Relaxed structures from a DFT study of the (11-27)[1-100] symmetric tilt grain boundary in hcp Ru

They can include metastable forms and reference structures, such as a clean host or a free molecule. Learned potentials proposed many of the starting structures, and made any amorphous part.

One form of the boundary (Ru86), relaxed in r2SCAN:
86
Lattice="4.6836 0 0 -2.3418 10.3799 0 0 0 24.4557" pbc="T T T"
Ru 0.378 3.515 0.092
Ru 1.974 9.33 0.347
Ru 2.731 4.747 0.659
Ru 1.944 0.173 0.907
Ru 0.404 5.959 1.164
Ru 4.308 1.418 1.494
Ru 2.718 7.224 1.703
Ru 1.917 2.638 2.044
Ru 0.428 8.427 2.213
Ru -0.373 3.888 2.631
Ru -1.981 9.717 2.865
Ru 1.933 5.137 3.163
Ru 2.768 0.537 3.353
Ru -0.445 6.3 3.551
Ru 0.341 1.786 4.022
Ru 2.053 7.617 4.224
Ru 2.732 3.023 4.504
Ru -0.35 8.811 4.584
Ru 2.024 0.823 5.769
Ru 0.23 3.775 5.769
Ru 2.795 5.38 5.769
Ru 0.486 6.379 5.769
Ru 2.107 9.956 5.769
Ru 2.732 3.023 7.035
Ru -0.35 8.811 6.954
Ru 2.053 7.617 7.314
Ru 0.341 1.786 7.517
Ru -0.445 6.3 7.988
Ru 2.768 0.537 8.185
Ru 1.933 5.137 8.376
Ru -1.981 9.717 8.674
Ru -0.373 3.888 8.907
Ru 0.428 8.427 9.326
Ru 1.917 2.638 9.495
Ru 2.718 7.224 9.836
Ru 4.308 1.418 10.044
Ru 0.404 5.959 10.374
Ru 1.944 0.173 10.632
Ru 2.731 4.747 10.88
Ru 1.974 9.33 11.191
Ru 0.378 3.515 11.446
Ru -0.396 8.084 11.781
Ru 2.738 2.296 11.986
Ru 1.964 6.864 12.32
Ru 0.368 1.05 12.575
Ru -0.389 5.633 12.887
Ru 0.398 10.207 13.134
Ru 1.938 4.421 13.392
Ru -1.967 8.962 13.722
Ru -0.376 3.156 13.931
Ru 0.425 7.742 14.272
Ru 1.914 1.952 14.441
Ru 2.715 6.492 14.859
Ru 4.323 0.663 15.093
Ru 0.409 5.243 15.391
Ru -0.426 9.843 15.581
Ru 2.787 4.08 15.779
Ru 2.001 8.594 16.25
Ru 0.289 2.763 16.452
Ru -0.39 7.357 16.732
Ru 2.692 1.569 16.812
Ru 0.235 0.424 17.997
Ru 1.856 4.001 17.997
Ru -0.453 5 17.997
Ru 2.112 6.605 17.997
Ru 0.318 9.557 17.997
Ru 2.692 1.569 19.182
Ru -0.39 7.357 19.262
Ru 0.289 2.763 19.542
Ru 2.001 8.594 19.744
Ru 2.787 4.08 20.216
Ru -0.426 9.843 20.413
Ru 0.409 5.243 20.604
Ru 4.323 0.663 20.902
Ru 2.715 6.492 21.135
Ru 1.914 1.952 21.554
Ru 0.425 7.742 21.723
Ru -0.376 3.156 22.063
Ru -1.967 8.962 22.272
Ru 1.938 4.421 22.602
Ru 0.398 10.207 22.86
Ru -0.389 5.633 23.107
Ru 0.368 1.05 23.419
Ru 1.964 6.864 23.674
Ru 2.738 2.296 24.009
Ru -0.396 8.084 24.213

One form of the boundary (Ru86), relaxed in r2SCAN:
86
Lattice="4.6836 0 0 -2.3418 10.3799 0 0 0 24.4971" pbc="T T T"
Ru -0.197 9.138 0.019
Ru 0.571 4.566 0.318
Ru 2.119 10.369 0.589
Ru 2.916 5.789 0.82
Ru 2.141 1.226 1.147
Ru 0.549 7.026 1.412
Ru -0.225 2.467 1.74
Ru -1.751 8.255 1.902
Ru 2.135 3.686 2.274
Ru 0.533 9.513 2.542
Ru -0.227 4.935 2.808
Ru 0.59 0.359 3.047
Ru 2.093 6.12 3.299
Ru 2.851 1.593 3.665
Ru -0.178 7.428 3.914
Ru 0.608 2.876 4.241
Ru 2.121 8.625 4.308
Ru 2.89 4.032 4.798
Ru -0.181 9.838 5.169
Ru 4.429 0.736 5.421
Ru 0.562 5.339 5.456
Ru 2.881 6.428 5.63
Ru 2.134 1.921 6.299
Ru -0.19 3.13 6.722
Ru 1.892 8.961 6.71
Ru -0.376 7.837 7.062
Ru 1.693 6.423 7.715
Ru 0.229 0.798 7.897
Ru -0.604 5.324 8.02
Ru 0.183 10.007 8.311
Ru 1.799 3.995 8.571
Ru 2.62 8.599 9.036
Ru -0.62 2.839 9.235
Ru 0.232 7.435 9.548
Ru 1.804 1.624 9.777
Ru 2.571 6.134 10.07
Ru 4.099 0.355 10.317
Ru 0.223 4.932 10.562
Ru -0.541 9.532 10.882
Ru 2.536 3.699 11.118
Ru 1.78 8.267 11.479
Ru 0.223 2.476 11.714
Ru -0.562 7.04 11.996
Ru 2.539 1.242 12.267
Ru 1.771 5.814 12.566
Ru 0.223 0.01 12.838
Ru -0.574 4.591 13.069
Ru 0.2 9.153 13.396
Ru 1.793 3.354 13.661
Ru 2.567 7.913 13.988
Ru 4.093 2.125 14.15
Ru 0.207 6.694 14.522
Ru 1.809 0.867 14.791
Ru 2.569 5.444 15.057
Ru 1.751 10.02 15.295
Ru 0.249 4.26 15.547
Ru -0.509 8.787 15.914
Ru 2.52 2.952 16.163
Ru 1.734 7.504 16.49
Ru 0.221 1.755 16.556
Ru -0.548 6.348 17.047
Ru 2.523 0.542 17.418
Ru 1.78 5.041 17.705
Ru -2.087 9.643 17.67
Ru -0.54 3.952 17.878
Ru 0.208 8.459 18.548
Ru 0.45 1.419 18.959
Ru 2.532 7.25 18.971
Ru 2.717 2.543 19.311
Ru 0.649 3.957 19.964
Ru 2.113 9.582 20.146
Ru 2.946 5.056 20.268
Ru 2.159 0.372 20.559
Ru 0.543 6.385 20.819
Ru -0.278 1.78 21.285
Ru 2.961 7.54 21.484
Ru 2.11 2.945 21.797
Ru 0.538 8.756 22.026
Ru -0.229 4.246 22.319
Ru -1.757 10.025 22.566
Ru 2.119 5.448 22.81
Ru 2.883 0.848 23.131
Ru -0.194 6.681 23.366
Ru 0.562 2.113 23.727
Ru 2.119 7.904 23.963
Ru 2.904 3.34 24.245

One form of the boundary (Ru86), relaxed in r2SCAN:
86
Lattice="4.6836 0 0 -2.3418 10.3799 0 0 0 24.4964" pbc="T T T"
Ru 1.394 7.665 0.003
Ru 0.609 3.077 0.239
Ru -0.976 8.888 0.6
Ru 2.973 4.342 0.836
Ru 1.395 10.122 1.156
Ru 0.587 5.545 1.4
Ru 1.401 0.944 1.648
Ru 2.976 6.814 1.94
Ru 3.746 2.245 2.17
Ru 0.552 8.029 2.482
Ru 1.449 3.409 2.682
Ru -1.713 9.184 3.148
Ru -0.987 4.817 3.408
Ru 2.909 0.133 3.698
Ru 1.401 5.988 3.82
Ru 0.523 1.233 4.002
Ru 3.138 2.647 4.656
Ru 0.722 3.771 5.007
Ru 0.98 8.32 4.995
Ru -1.38 7.111 5.418
Ru 1.71 1.238 6.088
Ru 4.074 0.149 6.26
Ru 0.916 5.927 6.296
Ru 3.331 4.648 6.548
Ru -0.624 9.222 6.919
Ru 0.95 3.435 7.41
Ru 1.778 8.066 7.476
Ru 3.334 2.238 7.803
Ru -0.662 6.783 8.052
Ru 0.921 0.93 8.419
Ru 1.761 5.55 8.671
Ru 0.943 10.126 8.909
Ru -0.639 4.323 9.175
Ru -1.378 8.876 9.444
Ru 1.761 3.065 9.816
Ru 0.945 7.657 9.978
Ru 4.061 1.836 10.305
Ru -1.372 6.417 10.57
Ru 1.744 0.599 10.897
Ru 0.947 5.18 11.128
Ru 1.741 9.756 11.4
Ru 3.315 3.949 11.699
Ru -0.609 8.53 11.97
Ru 0.947 2.714 12.252
Ru 1.732 7.303 12.487
Ru 3.318 1.491 12.848
Ru -0.631 6.038 13.084
Ru 0.947 0.258 13.404
Ru 1.755 4.835 13.649
Ru 0.941 9.436 13.896
Ru -0.634 3.566 14.189
Ru -1.404 8.135 14.418
Ru 1.79 2.351 14.731
Ru 0.892 6.971 14.93
Ru 4.055 1.195 15.396
Ru 3.329 5.562 15.656
Ru -0.567 10.246 15.946
Ru 0.941 4.392 16.069
Ru 1.819 9.147 16.25
Ru -0.796 7.733 16.904
Ru 1.362 2.06 17.243
Ru 1.62 6.609 17.255
Ru 3.721 3.269 17.666
Ru 0.632 9.142 18.336
Ru 1.426 4.453 18.544
Ru -1.732 10.231 18.509
Ru -0.99 5.731 18.796
Ru 2.966 1.157 19.167
Ru 0.563 2.314 19.724
Ru 1.392 6.945 19.658
Ru -0.992 8.141 20.051
Ru 3.004 3.597 20.3
Ru 1.42 9.45 20.667
Ru 0.581 4.83 20.919
Ru 1.398 0.254 21.157
Ru 2.981 6.057 21.423
Ru 3.72 1.504 21.692
Ru 0.58 7.315 22.064
Ru 1.397 2.723 22.226
Ru -1.719 8.544 22.553
Ru 3.714 3.963 22.818
Ru 0.597 9.781 23.145
Ru 1.395 5.2 23.376
Ru 0.601 0.624 23.648
Ru -0.973 6.431 23.947
Ru 2.951 1.85 24.218

One form of the boundary (Ru176), relaxed in r2SCAN:
176
Lattice="9.3673 0 0 -2.3418 10.3799 0 0 0 25.0621" pbc="T T T"
Ru 2.697 4.76 0.125
Ru 7.425 4.757 0.121
Ru 1.947 0.176 0.42
Ru 6.634 0.171 0.392
Ru 5.089 5.968 0.646
Ru 0.393 5.965 0.698
Ru 4.284 1.391 0.925
Ru 8.974 1.4 0.978
Ru 2.714 7.226 1.21
Ru 7.407 7.23 1.229
Ru 6.678 2.664 1.464
Ru 1.904 2.631 1.557
Ru 0.416 8.43 1.78
Ru 5.119 8.444 1.762
Ru 4.225 3.83 1.957
Ru -0.386 3.889 2.127
Ru -1.965 9.72 2.394
Ru 2.693 9.696 2.354
Ru 6.69 5.121 2.601
Ru 1.931 5.161 2.645
Ru 7.44 0.546 2.879
Ru 2.761 0.579 2.909
Ru -0.446 6.276 3.115
Ru 4.245 6.346 3.065
Ru 5.192 1.707 3.277
Ru 0.324 1.77 3.516
Ru 2.015 7.611 3.739
Ru 6.712 7.618 3.742
Ru 7.428 3.022 4.094
Ru 2.502 3.108 4.054
Ru 5.03 4.238 4.246
Ru -0.378 8.842 4.19
Ru 4.308 8.822 4.171
Ru 1.891 0.822 5.409
Ru 6.73 0.831 5.409
Ru 4.216 1.886 5.409
Ru 0.264 3.844 5.409
Ru 2.731 5.42 5.409
Ru 7.322 5.368 5.409
Ru 0.38 6.527 5.409
Ru 5.056 6.626 5.409
Ru 2.184 9.721 5.409
Ru 6.718 9.761 5.409
Ru 5.03 4.238 6.571
Ru -0.378 8.842 6.627
Ru 4.308 8.822 6.646
Ru 7.428 3.022 6.723
Ru 2.502 3.108 6.764
Ru 2.015 7.611 7.078
Ru 6.712 7.618 7.075
Ru 0.324 1.77 7.301
Ru 5.192 1.707 7.54
Ru -0.446 6.276 7.702
Ru 4.245 6.346 7.752
Ru 7.44 0.546 7.938
Ru 2.761 0.579 7.908
Ru 6.69 5.121 8.216
Ru 1.931 5.161 8.172
Ru -1.965 9.72 8.423
Ru 2.693 9.696 8.463
Ru -0.386 3.889 8.69
Ru 4.225 3.83 8.86
Ru 0.416 8.43 9.037
Ru 5.119 8.444 9.055
Ru 1.904 2.631 9.26
Ru 6.678 2.664 9.353
Ru 2.714 7.226 9.607
Ru 7.407 7.23 9.588
Ru 8.974 1.4 9.84
Ru 4.284 1.391 9.892
Ru 0.393 5.965 10.119
Ru 5.089 5.968 10.171
Ru 1.947 0.176 10.397
Ru 6.634 0.171 10.425
Ru 2.697 4.76 10.692
Ru 7.425 4.757 10.696
Ru 1.962 9.327 10.968
Ru 6.649 9.335 10.989
Ru 0.375 3.516 11.252
Ru 5.084 3.502 11.266
Ru -0.402 8.093 11.529
Ru 4.302 8.084 11.532
Ru 2.723 2.296 11.816
Ru 7.427 2.287 11.82
Ru 1.942 6.878 12.082
Ru 6.65 6.863 12.096
Ru 0.376 1.045 12.359
Ru 5.064 1.053 12.38
Ru -0.399 5.623 12.653
Ru 4.328 5.62 12.656
Ru 0.391 10.209 12.923
Ru 5.079 10.203 12.951
Ru 1.936 4.411 13.177
Ru 6.633 4.415 13.23
Ru -1.948 8.98 13.509
Ru 2.742 8.988 13.456
Ru 4.311 3.154 13.741
Ru -0.382 3.15 13.76
Ru 0.348 7.716 13.995
Ru 5.122 7.749 14.088
Ru 1.906 1.936 14.294
Ru 6.609 1.95 14.311
Ru 2.8 6.55 14.488
Ru 7.412 6.491 14.658
Ru 4.333 0.684 14.885
Ru 8.991 0.66 14.925
Ru 0.335 5.259 15.132
Ru 5.095 5.218 15.176
Ru -0.414 9.834 15.41
Ru 4.265 9.801 15.44
Ru 2.781 4.034 15.597
Ru 7.471 4.103 15.646
Ru 1.833 8.673 15.808
Ru 6.701 8.61 16.047
Ru 0.313 2.761 16.273
Ru 5.011 2.768 16.27
Ru 4.524 7.272 16.585
Ru -0.402 7.357 16.625
Ru 7.404 1.538 16.722
Ru 2.718 1.558 16.702
Ru 1.996 6.142 16.777
Ru 0.308 0.618 17.94
Ru 4.842 0.659 17.94
Ru 1.97 3.754 17.94
Ru 6.645 3.853 17.94
Ru -0.296 5.012 17.94
Ru 4.294 4.96 17.94
Ru 6.762 6.536 17.94
Ru 2.81 8.494 17.94
Ru 0.296 9.549 17.94
Ru 5.135 9.558 17.94
Ru 1.996 6.142 19.102
Ru 7.404 1.538 19.158
Ru 2.718 1.558 19.177
Ru 4.524 7.272 19.295
Ru -0.402 7.357 19.254
Ru 0.313 2.761 19.606
Ru 5.011 2.768 19.609
Ru 6.701 8.61 19.832
Ru 1.833 8.673 20.071
Ru 7.471 4.103 20.233
Ru 2.781 4.034 20.283
Ru 4.265 9.801 20.439
Ru -0.414 9.834 20.469
Ru 5.095 5.218 20.703
Ru 0.335 5.259 20.747
Ru 4.333 0.684 20.994
Ru 8.991 0.66 20.954
Ru 7.412 6.491 21.221
Ru 2.8 6.55 21.391
Ru 1.906 1.936 21.586
Ru 6.609 1.95 21.568
Ru 5.122 7.749 21.791
Ru 0.348 7.716 21.884
Ru -0.382 3.15 22.119
Ru 4.311 3.154 22.138
Ru -1.948 8.98 22.371
Ru 2.742 8.988 22.423
Ru 6.633 4.415 22.65
Ru 1.936 4.411 22.702
Ru 5.079 10.203 22.928
Ru 0.391 10.209 22.956
Ru -0.399 5.623 23.227
Ru 4.328 5.62 23.223
Ru 0.376 1.045 23.52
Ru 5.064 1.053 23.499
Ru 1.942 6.878 23.797
Ru 6.65 6.863 23.783
Ru 2.723 2.296 24.063
Ru 7.427 2.287 24.06
Ru 4.302 8.084 24.347
Ru -0.402 8.093 24.351
Ru 0.375 3.516 24.628
Ru 5.084 3.502 24.613
Ru 1.962 9.327 24.911
Ru 6.649 9.335 24.89

One form of the boundary (Ru88), relaxed in r2SCAN:
88
Lattice="4.6836 0 0 -2.3418 10.3799 0 0 0 25.1228" pbc="T T T"
Ru 2.803 6.893 0.13
Ru 2.021 2.297 0.414
Ru 0.466 8.107 0.673
Ru -0.315 3.512 0.95
Ru -1.891 9.349 1.213
Ru 2.045 4.763 1.515
Ru 2.805 0.179 1.806
Ru -0.328 5.984 2.067
Ru 0.466 1.412 2.362
Ru 2.03 7.25 2.628
Ru 2.827 2.646 2.933
Ru -0.366 8.459 3.159
Ru 0.509 3.847 3.378
Ru 2.045 9.727 3.741
Ru 2.759 5.158 4.011
Ru 1.992 0.59 4.298
Ru 0.5 6.352 4.487
Ru -0.275 1.749 4.893
Ru 2.679 7.671 5.14
Ru 2.005 3.025 5.448
Ru 0.433 8.891 5.6
Ru -0.277 4.243 5.697
Ru 2.66 0.887 6.83
Ru -0.386 6.716 6.801
Ru 1.95 5.464 6.859
Ru -2.138 9.969 7.125
Ru -0.484 4.192 7.949
Ru 0.317 8.847 8.061
Ru 1.857 3.021 8.198
Ru 2.595 7.607 8.474
Ru 4.254 1.752 8.748
Ru 0.357 6.317 9.147
Ru 1.845 0.551 9.311
Ru 2.606 5.121 9.648
Ru 1.913 9.681 9.856
Ru 0.356 3.828 10.262
Ru -0.494 8.424 10.488
Ru 2.673 2.616 10.711
Ru 1.89 7.227 11.008
Ru 0.32 1.386 11.274
Ru -0.473 5.957 11.577
Ru 2.664 0.155 11.812
Ru 1.892 4.739 12.135
Ru -2.034 9.319 12.411
Ru -0.461 3.487 12.692
Ru 0.321 8.083 12.976
Ru 1.876 2.273 13.234
Ru 2.657 6.868 13.512
Ru 4.233 1.031 13.774
Ru 0.297 5.617 14.076
Ru -0.463 10.201 14.367
Ru 2.67 4.396 14.629
Ru 1.876 8.968 14.923
Ru 0.312 3.13 15.19
Ru -0.485 7.734 15.494
Ru 2.708 1.921 15.721
Ru 1.833 6.533 15.939
Ru 0.297 0.653 16.302
Ru -0.417 5.222 16.572
Ru 0.35 9.79 16.859
Ru 1.842 4.028 17.048
Ru 2.617 8.631 17.454
Ru -0.337 2.708 17.701
Ru 0.337 7.355 18.009
Ru 1.909 1.488 18.162
Ru 2.619 6.137 18.259
Ru 2.728 3.664 19.363
Ru 0.392 4.916 19.42
Ru -0.318 9.492 19.391
Ru 4.48 0.411 19.686
Ru 2.826 6.188 20.51
Ru 2.025 1.533 20.622
Ru 0.485 7.358 20.76
Ru -0.253 2.773 21.035
Ru -1.912 8.628 21.31
Ru 1.985 4.062 21.708
Ru 0.496 9.829 21.872
Ru -0.265 5.259 22.209
Ru 0.429 0.699 22.417
Ru 1.985 6.552 22.824
Ru 2.836 1.956 23.049
Ru -0.332 7.764 23.272
Ru 0.451 3.153 23.569
Ru 2.022 8.994 23.835
Ru 2.815 4.423 24.138
Ru -0.322 10.225 24.373
Ru 0.449 5.641 24.696
Ru 4.376 1.061 24.973

The cleaved cell (Ru86, net moment 3 μB), relaxed in r2SCAN:
86
Lattice="4.6836 0 0 -2.3418 10.3799 0 0 0 37.4557" pbc="T T F"
Ru -0.409 8.746 6.945
Ru 2.737 2.924 7.216
Ru 1.97 7.575 7.465
Ru 0.345 1.784 7.705
Ru -0.386 6.372 7.976
Ru 2.718 0.552 8.182
Ru 1.946 5.151 8.445
Ru -1.985 9.72 8.693
Ru -0.376 3.91 8.952
Ru 0.393 8.439 9.293
Ru 1.925 2.638 9.567
Ru 2.732 7.205 9.853
Ru 4.274 1.397 10.095
Ru 0.394 5.975 10.402
Ru 1.938 0.174 10.673
Ru 2.734 4.756 10.94
Ru 1.952 9.319 11.214
Ru 0.369 3.52 11.485
Ru -0.397 8.086 11.794
Ru 2.729 2.284 12.028
Ru 1.952 6.852 12.338
Ru 0.361 1.037 12.613
Ru -0.395 5.636 12.923
Ru 0.391 10.195 13.169
Ru 1.934 4.417 13.431
Ru -1.974 8.959 13.744
Ru -0.385 3.156 13.971
Ru 0.419 7.747 14.307
Ru 1.908 1.953 14.482
Ru 2.714 6.491 14.896
Ru 4.313 0.666 15.126
Ru 0.401 5.255 15.42
Ru -0.438 9.842 15.626
Ru 2.785 4.085 15.818
Ru 1.993 8.588 16.28
Ru 0.286 2.762 16.497
Ru 2.689 1.565 16.843
Ru -0.396 7.359 16.774
Ru 0.257 0.414 17.93
Ru 1.871 3.981 18.041
Ru -0.437 4.997 18.005
Ru 2.108 6.599 18.019
Ru 0.332 9.554 18.03
Ru 2.702 1.55 19.217
Ru -0.388 7.348 19.309
Ru 0.298 2.74 19.586
Ru 2.006 8.576 19.803
Ru 2.806 4.073 20.252
Ru -0.416 9.818 20.46
Ru 0.427 5.224 20.625
Ru 4.335 0.642 20.943
Ru 2.729 6.478 21.185
Ru 1.923 1.936 21.588
Ru 0.436 7.734 21.761
Ru -0.362 3.149 22.09
Ru -1.95 8.947 22.329
Ru 1.955 4.415 22.623
Ru 0.41 10.196 22.896
Ru -0.373 5.625 23.147
Ru 0.386 1.03 23.465
Ru 1.976 6.849 23.717
Ru 2.753 2.276 24.034
Ru -0.381 8.075 24.272
Ru 0.402 3.502 24.572
Ru 1.97 9.303 24.845
Ru 2.751 4.735 25.126
Ru 1.964 0.155 25.412
Ru 0.406 5.966 25.666
Ru 4.313 1.395 25.973
Ru 2.742 7.205 26.227
Ru 1.962 2.633 26.513
Ru 0.407 8.43 26.779
Ru -0.384 3.85 27.073
Ru -1.929 9.661 27.35
Ru 1.959 5.084 27.609
Ru 2.763 0.511 27.891
Ru -0.387 6.323 28.159
Ru 0.377 1.787 28.494
Ru 1.988 7.603 28.753
Ru 2.745 3.033 29.017
Ru -0.372 8.811 29.263
Ru 0.392 4.251 29.487
Ru 1.998 10.043 29.744
Ru 2.723 5.46 29.991
Ru 1.955 0.81 30.237
Ru 0.42 6.63 30.51

The cleaved cell (Ru86, net moment 2.1 μB), relaxed in r2SCAN:
86
Lattice="4.6836 0 0 -2.3418 10.3799 0 0 0 37.4557" pbc="T T F"
Ru -0.425 8.715 6.805
Ru 1.954 7.617 7.309
Ru 0.367 1.725 7.597
Ru -0.417 6.349 7.858
Ru 2.695 0.51 8.109
Ru 1.954 5.169 8.361
Ru -1.986 9.723 8.554
Ru -0.413 3.902 8.827
Ru 0.374 8.444 9.153
Ru 1.958 2.679 9.369
Ru 2.715 7.215 9.703
Ru 4.259 1.404 9.953
Ru 0.378 5.971 10.263
Ru 1.927 0.182 10.532
Ru 2.729 4.752 10.781
Ru 1.943 9.326 11.086
Ru 0.373 3.525 11.335
Ru -0.408 8.087 11.649
Ru 2.716 2.3 11.876
Ru 1.946 6.859 12.199
Ru 0.353 1.042 12.458
Ru -0.404 5.632 12.767
Ru 0.382 10.199 13.025
Ru 1.927 4.426 13.29
Ru -1.978 8.962 13.607
Ru -0.394 3.153 13.814
Ru 0.411 7.751 14.17
Ru 1.898 1.956 14.333
Ru 2.712 6.496 14.736
Ru 4.31 0.667 14.98
Ru 0.4 5.261 15.287
Ru -0.445 9.847 15.477
Ru 2.782 4.093 15.67
Ru 1.983 8.589 16.144
Ru 0.276 2.769 16.341
Ru -0.407 7.357 16.63
Ru 2.681 1.572 16.694
Ru 0.233 0.435 17.827
Ru 1.858 3.983 17.887
Ru -0.451 5 17.861
Ru 2.095 6.602 17.901
Ru 0.313 9.564 17.887
Ru 2.676 1.564 19.069
Ru -0.407 7.368 19.161
Ru 0.274 2.761 19.438
Ru 1.986 8.592 19.659
Ru 2.777 4.09 20.106
Ru -0.439 9.833 20.313
Ru 0.397 5.243 20.501
Ru 4.309 0.66 20.796
Ru 2.705 6.494 21.037
Ru 1.898 1.951 21.435
Ru 0.412 7.75 21.623
Ru -0.387 3.162 21.944
Ru -1.976 8.964 22.183
Ru 1.93 4.43 22.484
Ru 0.386 10.212 22.749
Ru -0.399 5.648 22.994
Ru 0.359 1.046 23.318
Ru 1.946 6.863 23.582
Ru 2.723 2.299 23.875
Ru -0.408 8.091 24.133
Ru 0.378 3.514 24.433
Ru 1.939 9.319 24.701
Ru 2.723 4.759 24.971
Ru 1.939 0.168 25.261
Ru 0.38 5.978 25.53
Ru 4.281 1.402 25.826
Ru 2.715 7.223 26.082
Ru 1.944 2.648 26.369
Ru 0.378 8.447 26.649
Ru -0.41 3.877 26.92
Ru -1.958 9.672 27.202
Ru 1.93 5.103 27.475
Ru 2.721 0.525 27.749
Ru -0.423 6.333 28.012
Ru 0.39 1.768 28.305
Ru 1.959 7.614 28.617
Ru 2.696 3.046 28.896
Ru -0.402 8.848 29.142
Ru 0.37 4.258 29.397
Ru 1.946 10.072 29.623
Ru 2.688 5.494 29.869
Ru 1.964 0.894 30.131
Ru 0.381 6.634 30.366
Ru -0.421 2.068 30.651
